Relaxed point defects in VBe2C2 (P-3m1)

Each is one defect in a periodic cell, named by the atoms that it adds and removes. Nearby atoms may have rearranged, and its site needn't be the most stable one. Unless it was free, the lattice is the bulk crystal's, which may come from another functional.

One interstitial H atom (Be12C12HV6, net moment 0.1 μB), relaxed in r2SCAN with the lattice free:
31
Lattice="0 0 9.9996 0 5.1934 9.9996 -4.4977 2.5967 -9.9996" pbc="T T T"
Be -1.52 0.879 -3.189
Be -3.019 3.475 -3.191
Be -3.019 1.75 -1.856
C -3.019 3.475 -1.368
C -1.52 0.879 -1.289
H -3.019 3.475 -0.258
C -3.019 1.747 1.296
Be -3.019 3.475 1.826
Be -1.52 0.879 1.868
Be -3.019 1.753 3.187
C -1.52 0.879 3.715
C -3.019 3.475 3.728
V -0.01 0.02 4.998
V -1.531 2.616 4.998
V -3.019 5.193 4.998
C -0.024 1.746 6.275
C -1.517 4.343 6.275
C -3.019 6.934 6.275
Be -0.021 3.475 6.81
Be -0.016 1.741 8.143
Be -1.525 4.338 8.143
C -0.021 3.475 8.711
V -1.348 2.51 10.024
V -0.193 5.107 10.024
V -3.019 5.405 10.024
C -0.019 1.743 11.296
C -1.522 4.34 11.296
Be -0.021 3.475 11.868
Be -0.013 1.74 13.187
Be -1.528 4.336 13.187
C -0.021 3.475 13.715
